Relaxed point defects in SrBi3 (Pm-3m)

Each is one defect in a periodic cell, named by the atoms that it adds and removes. Nearby atoms may have rearranged, and its site needn't be the most stable one. Unless it was free, the lattice is the bulk crystal's, which may come from another functional.

One interstitial H atom (Bi24HSr8), relaxed in r2SCAN+rVV10 with the lattice free:
33
Lattice="10.0989 -0.0314 0 -0.0316 10.0989 0.0001 0 -0.0001 9.9766" pbc="T T T"
Bi 2.48 2.478 0.046
Sr 10.047 10.045 0.033
Sr 4.981 4.979 0.148
Bi 2.51 -0.008 2.524
Bi 5.265 2.361 2.524
Bi -0.006 2.508 2.524
H 4.188 4.186 2.524
Bi 7.617 5.048 2.524
Bi 2.363 5.263 2.524
Bi 10.011 7.535 2.524
Bi 5.05 7.615 2.524
Bi 7.537 10.009 2.524
Sr 4.981 4.979 4.9
Bi 2.48 2.478 5.003
Sr 10.047 10.045 5.016
Bi 7.575 2.484 5.056
Sr 10.067 5.002 5.06
Bi 7.518 7.517 5.058
Bi 2.486 7.573 5.056
Sr 5.004 10.065 5.06
Bi 4.966 2.52 7.512
Bi 10.054 2.457 7.512
Bi 2.522 4.964 7.513
Bi 7.469 4.995 7.512
Bi 4.997 7.467 7.513
Bi 10.062 7.532 7.513
Bi 2.458 10.052 7.513
Bi 7.533 10.061 7.513
Bi 7.575 2.484 9.969
Sr 10.067 5.002 9.965
Bi 7.518 7.517 9.967
Bi 2.486 7.573 9.969
Sr 5.004 10.065 9.965
